Relaxed structures from a DFT study of an N vacancy near the interface of Si3N4 on the polar faces of GaN

They can include metastable forms and reference structures, such as a clean host or a free molecule. Learned potentials proposed many of the starting structures, and made any amorphous part.

A periodic cell (Ga75H21N145Si50, charge +3), relaxed in HSE06:
291
Lattice="11.4786 0 0 -0.4415 11.4701 0 -0.2932 -0.2245 23.9293" pbc="T T T"
H 7.387 10.373 0.058
N 10.173 1.195 0.479
N -0.006 6.571 0.587
N 9.164 4.37 0.699
N 6.103 4.947 0.741
N 7 1.915 0.777
N 3.865 2.687 0.808
N 0.753 3.548 0.848
N 3.051 5.767 0.844
N 2.194 8.86 0.836
N 10.563 9.609 0.815
N 1.716 0.421 0.885
N 8.307 7.335 0.936
N 5.276 8.075 0.913
N 4.394 11.166 0.914
N 7.463 10.394 1.059
Ga 8.748 2.476 1.274
Ga 0.423 1.663 1.389
Ga 5.705 3.143 1.42
Ga 4.738 6.257 1.42
Ga 1.781 7.027 1.359
Ga 10.13 7.821 1.388
Ga 0.868 10.167 1.415
Ga 9.282 10.945 1.385
Ga 3.369 0.926 1.532
Ga 2.583 4.079 1.455
Ga 10.938 4.842 1.454
Ga 7.828 5.546 1.455
Ga 3.932 9.332 1.508
Ga 6.643 0.277 1.614
Ga 7.013 8.599 1.578
N 8.793 2.499 3.275
N 1.694 7.09 3.346
N 10.108 7.844 3.336
N 9.239 10.934 3.341
N 0.36 1.74 3.353
N 5.665 3.252 3.366
N 2.577 4 3.396
N 10.965 4.824 3.36
N 7.87 5.545 3.373
N 4.813 6.317 3.381
N 3.92 9.375 3.421
N 0.825 10.122 3.384
N 6.566 0.202 3.499
N 3.482 0.957 3.45
N 7.01 8.614 3.478
Ga 1.681 0.45 4.012
Ga 10.098 1.242 4.014
Ga 7.025 2.017 4.017
Ga 3.909 2.749 4.047
Ga 0.809 3.509 4.007
Ga 9.207 4.268 3.992
Ga 6.101 5.032 4.02
Ga 3.022 5.808 3.982
Ga -0.046 6.599 4.025
Ga 8.353 7.328 4.027
Ga 2.131 8.859 4.029
Ga 10.548 9.639 4.006
Ga 5.234 8.085 4.063
Ga 7.486 10.41 4.058
Ga 4.349 11.157 4.088
N 9.213 4.286 5.939
N 3.019 5.817 5.948
N 1.686 0.471 5.975
N 10.091 1.242 5.969
N 7.01 2.009 5.963
N 3.906 2.762 5.987
N 0.809 3.524 5.959
N 6.113 5.043 5.958
N -0.065 6.595 5.971
N 8.343 7.352 5.965
N 5.226 8.107 5.995
N 2.134 8.884 5.978
N 10.532 9.657 5.96
N 7.461 10.422 5.99
N 4.345 11.17 6.021
Ga 6.564 0.223 6.606
Ga 3.446 0.983 6.617
Ga 0.377 1.748 6.627
Ga 8.768 2.512 6.604
Ga 5.673 3.264 6.605
Ga 2.574 4.037 6.596
Ga 10.978 4.803 6.59
Ga 7.881 5.562 6.56
Ga 4.784 6.311 6.59
Ga 1.71 7.097 6.591
Ga 10.1 7.886 6.604
Ga 7.003 8.632 6.578
Ga 3.895 9.381 6.615
Ga 0.814 10.164 6.62
Ga 9.221 10.93 6.619
N 7.873 5.585 8.496
N 4.789 6.31 8.542
N 1.711 7.112 8.546
N 6.988 8.652 8.518
N 6.546 0.222 8.564
N 3.443 0.994 8.569
N 0.38 1.756 8.6
N 8.756 2.528 8.553
N 5.667 3.262 8.553
N 2.571 4.039 8.555
N 10.986 4.821 8.55
N 10.099 7.926 8.564
N 3.886 9.381 8.564
N 0.818 10.177 8.598
N 9.206 10.946 8.573
Ga 9.197 4.331 9.126
Ga -0.063 6.625 9.128
Ga 8.312 7.372 9.1
Ga 5.233 8.104 9.12
Ga 10.078 1.261 9.201
Ga 6.993 2.002 9.19
Ga 3.897 2.774 9.193
Ga 0.824 3.541 9.229
Ga 6.129 5.041 9.152
Ga 3.018 5.816 9.161
Ga 2.126 8.886 9.199
Ga 10.535 9.719 9.246
Ga 7.437 10.422 9.175
Ga 4.32 11.177 9.15
Ga 1.705 0.483 9.258
N 8.303 7.404 11.018
N 10.046 1.292 11.145
N 9.191 4.392 11.053
N 6.139 5.019 11.109
N 3.01 5.819 11.122
N -0.066 6.685 11.086
N 5.234 8.084 11.066
N 7.415 10.423 11.144
N 4.273 11.139 11.095
N 6.988 1.985 11.164
N 3.896 2.783 11.151
N 0.815 3.567 11.232
N 2.127 8.863 11.209
N 1.722 0.483 11.252
N 10.533 9.801 11.274
Ga 10.947 4.895 11.645
Ga 10.033 7.969 11.629
Ga 6.476 0.182 11.714
Ga 8.758 2.622 11.698
Ga 7.863 5.655 11.727
Ga 4.8 6.29 11.671
Ga 1.7 7.059 11.698
Ga 6.982 8.63 11.69
Ga 3.936 9.338 11.669
Ga 3.498 1.006 11.817
Ga 0.335 1.754 11.843
Ga 5.666 3.248 11.751
Ga 9.098 11.047 11.85
Ga 2.599 4.06 11.874
Ga 0.879 10.181 11.925
H 0.219 1.524 13.381
N 6.049 -0.058 13.546
H 3.889 1.191 13.455
N 9.891 7.971 13.531
N 8.885 3.046 13.554
N 10.775 5.315 13.57
N 4.962 6.173 13.572
N 6.942 8.355 13.604
N 2.963 4.287 13.736
N 8.068 5.843 13.66
N 4.07 8.797 13.733
N 5.569 3.167 13.823
N 8.967 0.009 13.899
N 1.422 7.163 13.926
N 1.494 9.934 13.92
H 4.37 9.757 14
H 6.543 3.381 14.055
Si 9.147 4.646 14.121
H -0.035 4.675 14.057
Si -0.377 6.987 14.107
Si 8.345 7.488 14.144
Si 5.472 7.657 14.176
Si 4.562 4.68 14.282
Si 2.421 8.583 14.34
H 0.407 2.722 14.375
Si 5.505 1.32 14.496
H 9.274 11.017 14.454
Si 8.793 1.742 14.64
Si 6.913 11.194 14.625
N 0.545 3.465 15.063
N 7.198 1.399 15.207
Si 2.183 3.861 15.177
Si 0.82 10.66 15.267
N 1.452 0.854 15.542
Si 1.443 6.723 15.737
N 10.621 10.669 15.726
N 10.062 1.847 15.764
N 3.376 2.727 15.797
N 9.362 4.454 15.777
N -0.232 7.118 15.849
N 4.611 0.482 15.916
N 5.663 7.679 15.889
N 8.486 7.894 15.873
N 4.745 4.857 16.003
N 6.558 10.235 15.994
N 2.659 7.949 16.105
Si 10.663 3.431 16.2
Si -0.195 0.858 16.316
Si 2.978 1.179 16.27
N 2.063 5.279 16.259
H 9.214 5.202 16.432
Si 7.021 8.626 16.449
H 6.636 2.219 16.741
Si 4.623 3.358 16.81
Si 9.905 7.634 16.854
Si 4.357 7.886 16.91
N 1.276 10.04 16.882
Si 5.166 10.868 16.931
Si 3.507 5.322 17.159
Si -0.37 10.237 17.332
N 5.972 2.601 17.44
N 4.119 9.517 17.4
N 11.119 3.489 17.743
H 6.954 5.967 17.679
Si 2.417 9.122 17.659
N 2.572 1.29 17.924
N -0.196 0.348 18.036
N 9.55 6.419 18.004
N 10.393 8.873 17.955
N 3.604 3.928 18.14
N 4.065 6.635 18.066
H 1.777 0.726 18.201
N 6.975 8.804 18.161
N 6.545 0.132 18.345
Si 8.025 6.006 18.686
Si 6.056 1.716 18.888
Si 2.822 2.635 18.904
Si 10.112 3.678 19.014
Si 7.252 10.386 18.961
N 1.914 8.556 19.194
N 9.495 2.117 19.414
N 8.552 4.561 19.447
Si 10.329 0.628 19.494
Si 10.414 6.385 19.478
N 8.933 10.621 19.495
Si 10.127 9.266 19.623
Si 6.47 8.127 19.727
N 4.315 1.965 19.77
N -0.24 5.016 19.828
Si 4.275 6.178 19.794
H 8.72 2.128 20.071
N 1.672 3.025 20.125
N 5.436 4.837 20.132
N 7.5 6.824 20.147
N 3.755 10.51 20.066
N 6.641 2.591 20.259
N 4.903 7.734 20.32
N 9.893 7.73 20.334
Si 7.177 4.246 20.447
N 2.602 5.939 20.41
N 6.608 9.705 20.363
N 0.04 9.878 20.428
Si 1.86 10.005 20.358
N 2.157 0.31 20.575
Si 1.284 4.687 20.634
Si 3.83 0.526 20.674
Si 5.051 3.243 20.707
Si 1.988 7.548 20.764
Si 4.356 9.25 21.047
H -0.275 10.629 21.048
Si 1.163 1.553 21.123
N 11.02 0.862 21.214
Si 8.655 7.287 21.473
N 2.706 8.88 21.604
H 0.11 8.227 21.732
N 0.581 7.326 21.779
Si 7.207 9.967 21.922
N 8.343 0.154 22.23
N 7.329 4.347 22.191
N 4.534 3.475 22.317
N 0.735 4.771 22.302
N 9.528 5.931 22.322
N 8.108 8.606 22.348
N 4.138 0.841 22.371
N 5.363 9.932 22.442
N 10.093 2.97 22.537
H 5.317 6.023 22.52
Si 9.819 1.169 22.567
N 1.676 2.233 22.616
H 7.597 0.702 22.675
Si -0.223 6.151 22.73
Si 8.944 4.331 22.868
Si 5.73 4.67 22.933
Si 3.406 2.327 23.035
Si 0.365 3.306 23.062
Si 4.42 11.072 23.211
H 1.97 8.66 23.741
H 10.217 9.386 23.726
H 5.022 7.918 23.827
H 7.961 7.297 23.86

A periodic cell (Ga75H21N145Si50, charge +2, net moment 1 μB), relaxed in HSE06:
291
Lattice="11.4786 0 0 -0.4415 11.4701 0 -0.2932 -0.2245 23.9293" pbc="T T T"
H 7.38 10.38 0.06
N 10.174 1.19 0.487
N -0.003 6.564 0.596
N 9.164 4.363 0.698
N 6.106 4.944 0.74
N 7.002 1.915 0.789
N 3.865 2.683 0.817
N 2.195 8.854 0.833
N 10.563 9.603 0.815
N 1.717 0.415 0.898
N 0.754 3.54 0.856
N 3.053 5.762 0.861
N 8.307 7.333 0.932
N 5.276 8.071 0.913
N 4.395 11.16 0.914
N 7.461 10.393 1.061
Ga 8.753 2.475 1.268
Ga 0.421 1.659 1.388
Ga 5.705 3.143 1.417
Ga 10.936 4.838 1.448
Ga 7.832 5.542 1.446
Ga 4.744 6.251 1.415
Ga 1.778 7.021 1.353
Ga 10.132 7.811 1.38
Ga 0.867 10.159 1.409
Ga 9.282 10.942 1.38
Ga 3.374 0.92 1.53
Ga 2.581 4.072 1.455
Ga 3.932 9.328 1.503
Ga 6.641 0.274 1.612
Ga 7.015 8.596 1.57
N 8.794 2.495 3.278
N 1.694 7.087 3.347
N 10.107 7.84 3.335
N 9.239 10.93 3.342
N 0.359 1.736 3.357
N 5.665 3.25 3.368
N 2.577 3.995 3.4
N 10.964 4.819 3.361
N 7.871 5.542 3.371
N 4.815 6.314 3.382
N 3.919 9.371 3.419
N 0.824 10.116 3.383
N 6.565 0.198 3.501
N 3.483 0.953 3.452
N 7.009 8.611 3.475
Ga 1.68 0.445 4.006
Ga 10.097 1.238 4.012
Ga 7.026 2.014 4.013
Ga 3.908 2.745 4.045
Ga 0.808 3.506 4.005
Ga 9.207 4.265 3.989
Ga 6.102 5.03 4.017
Ga 3.023 5.805 3.976
Ga -0.047 6.595 4.02
Ga 8.352 7.324 4.021
Ga 2.131 8.855 4.026
Ga 10.546 9.634 4.002
Ga 5.234 8.082 4.059
Ga 7.485 10.406 4.054
Ga 4.349 11.153 4.086
N 9.212 4.284 5.939
N 3.019 5.815 5.946
N 1.684 0.468 5.974
N 10.089 1.238 5.969
N 7.009 2.006 5.962
N 3.905 2.759 5.988
N 0.808 3.521 5.96
N 6.112 5.041 5.957
N -0.066 6.592 5.97
N 8.341 7.349 5.963
N 5.224 8.105 5.994
N 2.133 8.882 5.977
N 10.53 9.654 5.958
N 7.46 10.419 5.989
N 4.344 11.167 6.02
Ga 6.563 0.221 6.605
Ga 3.444 0.979 6.616
Ga 0.376 1.745 6.625
Ga 8.766 2.509 6.603
Ga 5.672 3.261 6.604
Ga 2.573 4.035 6.594
Ga 10.977 4.801 6.588
Ga 7.879 5.559 6.559
Ga 4.783 6.308 6.589
Ga 1.71 7.094 6.588
Ga 10.099 7.883 6.602
Ga 7.002 8.63 6.576
Ga 3.894 9.378 6.615
Ga 0.813 10.161 6.618
Ga 9.219 10.927 6.618
N 10.985 4.819 8.548
N 7.87 5.583 8.494
N 4.786 6.308 8.541
N 1.71 7.109 8.543
N 6.986 8.651 8.517
N 6.544 0.22 8.563
N 3.441 0.991 8.567
N 0.377 1.754 8.598
N 8.754 2.526 8.552
N 5.665 3.261 8.552
N 2.569 4.038 8.554
N 10.097 7.924 8.562
N 3.883 9.379 8.562
N 0.816 10.173 8.594
N 9.203 10.944 8.573
Ga 9.196 4.33 9.126
Ga -0.063 6.624 9.13
Ga 8.31 7.37 9.098
Ga 5.231 8.103 9.121
Ga 10.076 1.259 9.202
Ga 6.99 2.001 9.19
Ga 3.894 2.771 9.194
Ga 0.822 3.539 9.229
Ga 6.127 5.039 9.154
Ga 3.015 5.815 9.165
Ga 2.123 8.883 9.201
Ga 10.533 9.718 9.248
Ga 7.434 10.422 9.178
Ga 4.317 11.175 9.153
Ga 1.702 0.48 9.257
N 9.189 4.393 11.05
N 8.299 7.403 11.014
N 10.042 1.292 11.145
N 3.892 2.781 11.147
N 6.135 5.016 11.111
N 3.006 5.82 11.123
N -0.067 6.685 11.084
N 5.23 8.082 11.065
N 7.411 10.424 11.146
N 4.271 11.138 11.095
N 1.714 0.481 11.241
N 6.985 1.986 11.162
N 0.813 3.568 11.229
N 2.125 8.861 11.206
N 10.529 9.801 11.272
Ga 10.945 4.896 11.649
Ga 10.03 7.967 11.628
Ga 6.47 0.185 11.72
Ga 8.755 2.624 11.701
Ga 7.861 5.655 11.73
Ga 4.797 6.288 11.676
Ga 1.696 7.058 11.718
Ga 6.979 8.628 11.691
Ga 3.932 9.337 11.672
Ga 3.487 1.002 11.832
Ga 0.334 1.753 11.842
Ga 5.66 3.244 11.754
Ga 2.598 4.059 11.877
Ga 0.878 10.18 11.927
Ga 9.095 11.047 11.857
H 3.819 1.167 13.441
H 0.221 1.532 13.38
N 9.885 7.973 13.524
N 6.055 -0.034 13.554
N 8.879 3.053 13.552
N 10.774 5.319 13.568
N 4.959 6.174 13.575
N 6.938 8.355 13.599
N 2.962 4.288 13.736
N 8.065 5.845 13.655
N 4.066 8.804 13.727
N 5.569 3.162 13.829
N 8.973 0.015 13.898
N 1.422 7.17 13.91
N 1.486 9.942 13.909
H 4.366 9.76 14.005
H 6.545 3.385 14.051
H -0.039 4.681 14.065
Si 9.146 4.653 14.128
Si -0.378 6.996 14.106
Si 8.341 7.49 14.149
Si 5.469 7.66 14.181
Si 4.558 4.683 14.292
Si 2.415 8.592 14.339
H 0.397 2.734 14.396
Si 5.541 1.336 14.531
H 9.284 11.03 14.462
Si 8.805 1.752 14.645
Si 6.925 11.196 14.632
N 0.54 3.483 15.075
N 7.216 1.403 15.224
Si 2.18 3.868 15.181
Si 0.812 10.68 15.254
N 1.459 0.871 15.531
Si 1.438 6.734 15.743
N 10.616 10.701 15.707
N 10.07 1.867 15.761
N 3.379 2.736 15.796
N 9.36 4.469 15.779
N -0.228 7.138 15.835
N 4.625 0.498 15.918
N 5.658 7.687 15.889
N 8.484 7.89 15.871
N 4.745 4.86 16.009
N 6.567 10.234 15.994
N 2.656 7.962 16.094
Si 10.657 3.452 16.228
Si -0.188 0.883 16.321
Si 2.982 1.188 16.267
N 2.067 5.291 16.252
H 9.19 5.204 16.449
Si 7.025 8.62 16.46
H 6.647 2.247 16.773
Si 4.618 3.365 16.824
Si 9.903 7.621 16.866
Si 4.356 7.894 16.916
N 1.262 10.05 16.856
Si 5.179 10.874 16.937
Si 3.501 5.329 17.165
Si -0.388 10.25 17.316
N 4.117 9.534 17.38
N 5.961 2.604 17.46
Si 2.413 9.15 17.637
H 7.045 6.039 17.724
N 11.103 3.495 17.768
N 2.573 1.289 17.919
N 10.353 8.906 17.929
N -0.193 0.359 18.029
N 9.62 6.404 18.009
N 3.587 3.93 18.14
N 4.058 6.643 18.065
H 1.771 0.729 18.189
N 6.969 8.806 18.167
N 6.547 0.132 18.352
Si 8.131 6.013 18.727
Si 6.049 1.712 18.905
Si 2.812 2.632 18.91
Si 7.257 10.382 18.975
Si 10.103 3.718 19.062
N 1.951 8.602 19.172
Si 10.784 6.545 19.343
N 9.505 2.119 19.427
N 8.493 4.495 19.399
Si 10.327 0.635 19.491
N 8.935 10.631 19.497
Si 10.126 9.259 19.624
Si 6.491 8.101 19.736
N 4.301 1.968 19.773
Si 4.258 6.175 19.799
N -0.323 4.976 19.9
H 8.72 2.118 20.071
N 1.665 3.011 20.132
N 5.413 4.83 20.138
N 3.789 10.52 20.077
N 7.521 6.805 20.169
N 6.619 2.574 20.285
N 4.913 7.723 20.32
N 9.904 7.732 20.307
Si 1.87 10.011 20.346
Si 7.165 4.238 20.424
N 2.574 5.938 20.392
N 6.623 9.685 20.373
N 0.055 9.891 20.396
N 2.171 0.31 20.584
Si 1.231 4.674 20.622
Si 3.84 0.526 20.683
Si 5.039 3.24 20.716
Si 1.946 7.548 20.719
Si 4.356 9.235 21.043
H -0.261 10.628 21.029
Si 1.168 1.546 21.128
N 11.029 0.853 21.225
Si 8.706 7.281 21.44
N 2.698 8.869 21.579
H 0.078 8.219 21.736
N 0.575 7.333 21.8
Si 7.236 9.941 21.925
N 8.355 0.139 22.236
N 7.326 4.337 22.184
N 4.529 3.473 22.33
N 0.754 4.768 22.323
N 9.529 5.927 22.349
N 4.146 0.838 22.383
N 8.144 8.592 22.354
H 5.315 6.021 22.527
N 5.365 9.907 22.452
H 7.597 0.695 22.647
Si 9.827 1.164 22.562
N 1.678 2.223 22.627
N 10.096 2.962 22.55
Si -0.227 6.139 22.723
Si 8.944 4.333 22.856
Si 5.737 4.667 22.925
Si 3.407 2.323 23.04
Si 0.368 3.303 23.064
Si 4.42 11.053 23.204
H 1.968 8.649 23.736
H 10.205 9.374 23.727
H 5.023 7.918 23.828
H 7.973 7.297 23.853

A periodic cell (Ga75H21N145Si50, charge +1), relaxed in HSE06:
291
Lattice="11.4786 0 0 -0.4415 11.4701 0 -0.2932 -0.2245 23.9293" pbc="T T T"
H 7.358 10.376 0.083
N 10.172 1.181 0.457
N 0.003 6.562 0.61
N 9.167 4.366 0.713
N 6.984 1.934 0.829
N 3.861 2.688 0.825
N 6.102 4.951 0.755
N 2.196 8.855 0.837
N 10.565 9.6 0.818
N 1.717 0.411 0.906
N 0.744 3.528 0.868
N 3.054 5.761 0.875
N 5.281 8.077 0.92
N 4.396 11.166 0.923
N 8.309 7.324 0.979
N 7.454 10.405 1.082
Ga 8.744 2.473 1.252
Ga 0.413 1.649 1.385
Ga 5.695 3.156 1.439
Ga 4.744 6.258 1.423
Ga 1.772 7.022 1.351
Ga 10.139 7.802 1.382
Ga 0.868 10.153 1.415
Ga 9.281 10.937 1.371
Ga 3.372 0.923 1.536
Ga 2.572 4.071 1.46
Ga 10.941 4.848 1.452
Ga 7.831 5.539 1.465
Ga 3.932 9.331 1.499
Ga 6.638 0.288 1.625
Ga 7.02 8.601 1.582
N 8.795 2.491 3.28
N 10.109 7.841 3.345
N 9.239 10.928 3.339
N 0.355 1.73 3.358
N 5.657 3.255 3.39
N 2.573 3.993 3.406
N 10.964 4.817 3.368
N 7.868 5.536 3.39
N 4.815 6.317 3.391
N 1.695 7.087 3.353
N 3.918 9.373 3.42
N 0.824 10.116 3.389
N 6.563 0.199 3.515
N 3.482 0.953 3.458
N 7.008 8.615 3.489
Ga 1.679 0.443 4.01
Ga 10.094 1.235 4.015
Ga 7.025 2.016 4.016
Ga 0.803 3.501 4.006
Ga 9.207 4.26 3.992
Ga 6.099 5.033 4.031
Ga 3.021 5.805 3.977
Ga -0.047 6.594 4.023
Ga 8.352 7.325 4.025
Ga 2.131 8.854 4.028
Ga 10.546 9.633 4.003
Ga 3.903 2.744 4.057
Ga 5.232 8.085 4.064
Ga 7.485 10.408 4.061
Ga 4.347 11.153 4.093
N 9.209 4.278 5.943
N 3.018 5.811 5.946
N 1.685 0.465 5.978
N 10.09 1.233 5.975
N 7.008 2.002 5.97
N 3.902 2.753 5.998
N 0.807 3.514 5.961
N 6.109 5.04 5.97
N -0.068 6.588 5.971
N 8.337 7.347 5.967
N 5.222 8.104 5.997
N 2.132 8.883 5.978
N 10.529 9.654 5.959
N 7.46 10.417 5.998
N 4.342 11.167 6.027
Ga 6.561 0.217 6.615
Ga 3.442 0.974 6.63
Ga 0.377 1.739 6.633
Ga 8.767 2.504 6.608
Ga 5.67 3.258 6.609
Ga 2.571 4.033 6.598
Ga 10.975 4.795 6.586
Ga 7.88 5.557 6.564
Ga 4.779 6.31 6.595
Ga 1.709 7.093 6.587
Ga 10.097 7.882 6.6
Ga 6.998 8.627 6.584
Ga 3.893 9.377 6.62
Ga 0.81 10.159 6.624
Ga 9.22 10.922 6.628
N 10.982 4.807 8.539
N 7.87 5.579 8.499
N 4.784 6.31 8.544
N 1.708 7.109 8.532
N 6.98 8.647 8.525
N 6.542 0.212 8.575
N 3.438 0.982 8.585
N 0.381 1.745 8.607
N 8.755 2.516 8.556
N 5.663 3.253 8.556
N 2.569 4.034 8.553
N 10.091 7.924 8.551
N 3.885 9.378 8.56
N 0.81 10.173 8.595
N 9.205 10.934 8.584
Ga 9.196 4.322 9.127
Ga -0.069 6.619 9.114
Ga 8.311 7.37 9.104
Ga 5.223 8.103 9.139
Ga 10.08 1.25 9.208
Ga 6.99 1.994 9.194
Ga 3.89 2.767 9.201
Ga 0.823 3.535 9.229
Ga 6.121 5.037 9.15
Ga 3.008 5.816 9.169
Ga 2.124 8.884 9.203
Ga 7.436 10.413 9.19
Ga 4.315 11.163 9.174
Ga 1.699 0.467 9.284
Ga 10.536 9.704 9.264
N -0.084 6.671 11.036
N 8.296 7.403 11.015
N 9.185 4.375 11.052
N 6.127 5.011 11.1
N 2.998 5.824 11.11
N 5.22 8.083 11.085
N 4.272 11.123 11.119
N 10.052 1.276 11.151
N 6.989 1.977 11.162
N 3.89 2.775 11.154
N 0.815 3.562 11.223
N 2.129 8.874 11.166
N 7.42 10.414 11.161
N 1.713 0.467 11.282
N 10.537 9.781 11.29
Ga 10.95 4.899 11.631
Ga 6.476 0.174 11.724
Ga 8.762 2.604 11.7
Ga 5.662 3.24 11.747
Ga 7.852 5.652 11.707
Ga 4.782 6.281 11.678
Ga 1.672 7.076 11.731
Ga 10.039 7.939 11.654
Ga 6.972 8.617 11.71
Ga 3.909 9.319 11.726
Ga 3.495 0.997 11.839
Ga 0.339 1.756 11.854
Ga 2.596 4.074 11.874
Ga 9.112 11.029 11.86
Ga 0.894 10.141 11.972
H 0.198 1.598 13.4
H 3.88 1.176 13.458
N 9.911 7.9 13.544
N 6.084 -0.032 13.556
N 8.916 3.018 13.554
N 10.781 5.28 13.561
N 8.054 5.824 13.623
N 4.979 6.139 13.57
N 1.386 7.169 13.646
N 6.928 8.328 13.613
N 2.966 4.257 13.737
N 5.582 3.147 13.816
N 3.997 8.707 13.797
N 8.996 0.026 13.944
H 6.554 3.377 14.046
H -0.023 4.651 14.023
N 1.509 9.864 13.958
Si 9.145 4.643 14.07
Si -0.267 6.961 14.101
Si 8.351 7.465 14.142
H 4.225 9.652 14.141
Si 5.451 7.63 14.199
Si 4.569 4.658 14.285
Si 2.307 8.394 14.393
Si 5.53 1.326 14.513
H 0.409 2.737 14.48
H 9.304 11.016 14.492
Si 6.932 11.198 14.649
Si 8.812 1.752 14.681
N 7.221 1.404 15.245
N 0.554 3.47 15.18
Si 2.204 3.902 15.206
Si 0.851 10.647 15.265
N 1.49 0.857 15.49
N 9.28 4.47 15.733
N 10.641 10.704 15.693
N 3.402 2.736 15.792
N -0.234 7.149 15.823
N 4.633 0.496 15.919
N 10.062 1.904 15.877
N 5.627 7.67 15.91
N 8.452 7.883 15.866
N 4.803 4.828 16
N 6.556 10.226 15.997
Si 10.6 3.518 16.195
Si -0.144 0.868 16.265
Si 2.997 1.19 16.256
N 2.139 5.265 16.281
N 2.54 7.875 16.255
H 9.039 5.21 16.375
Si 6.996 8.608 16.467
Si 1.206 6.632 16.638
H 6.657 2.177 16.768
Si 4.662 3.331 16.813
Si 9.881 7.673 16.836
Si 4.316 7.875 16.941
N 1.273 10.081 16.891
Si 5.174 10.865 16.94
Si 3.593 5.302 17.17
Si -0.374 10.281 17.331
N 4.105 9.529 17.366
N 6.009 2.587 17.464
Si 2.404 9.144 17.662
N 10.941 3.991 17.754
H 7.209 6.075 17.824
N 2.58 1.321 17.906
N 10.311 8.946 17.904
N -0.141 0.422 17.98
N 9.729 6.428 17.984
N 4.113 6.612 18.098
H 1.822 0.72 18.21
N 3.673 3.906 18.151
N 6.975 8.825 18.172
Si -0.207 5.651 18.279
N 6.551 0.137 18.351
H 8.915 2.142 18.562
Si 8.296 6.087 18.832
Si 6.048 1.707 18.922
Si 2.876 2.632 18.924
Si 7.279 10.409 18.965
N 1.963 8.574 19.191
N 9.585 2.139 19.329
Si 10.118 3.775 19.277
N 8.945 10.716 19.393
Si 10.394 0.652 19.463
N 8.559 4.535 19.502
Si 10.102 9.323 19.588
N 4.342 1.955 19.783
Si 4.296 6.202 19.837
Si 6.528 8.138 19.753
N -0.166 5.004 19.883
N 1.745 3.039 20.149
N 3.816 10.53 20.054
N 5.459 4.846 20.17
N 7.602 6.887 20.199
N 0.077 10.023 20.186
N 6.642 2.575 20.295
N 4.953 7.751 20.344
Si 1.866 10.017 20.31
N 2.632 5.968 20.447
N 6.706 9.714 20.385
Si 7.192 4.229 20.464
N 2.2 0.329 20.594
N 9.861 8.054 20.604
Si 3.863 0.52 20.698
Si 5.059 3.252 20.726
Si 1.327 4.724 20.707
Si 1.909 7.563 20.845
H -0.232 10.66 20.918
Si 4.336 9.247 21.05
Si 1.206 1.577 21.117
H 10.813 7.907 21.052
N 11.04 0.95 21.164
Si 8.665 7.362 21.553
N 2.699 8.923 21.597
H 7.695 0.767 21.691
N 0.573 7.34 21.802
Si 7.183 9.935 21.982
N 8.365 0.15 22.161
N 7.329 4.352 22.213
N 4.53 3.483 22.335
N 4.157 0.855 22.392
N 0.747 4.751 22.356
N 9.533 5.965 22.375
N 5.342 9.936 22.436
Si 9.796 1.193 22.533
N 10.078 2.987 22.536
H 5.306 6.032 22.548
N 7.916 8.535 22.535
N 1.679 2.222 22.639
Si -0.196 6.19 22.697
Si 8.95 4.377 22.876
Si 5.736 4.679 22.939
Si 3.408 2.332 23.048
Si 0.36 3.294 23.077
Si 4.421 11.073 23.216
H 1.94 8.649 23.738
H 10.261 9.358 23.728
H 5.045 7.918 23.834
H 7.936 7.333 23.903
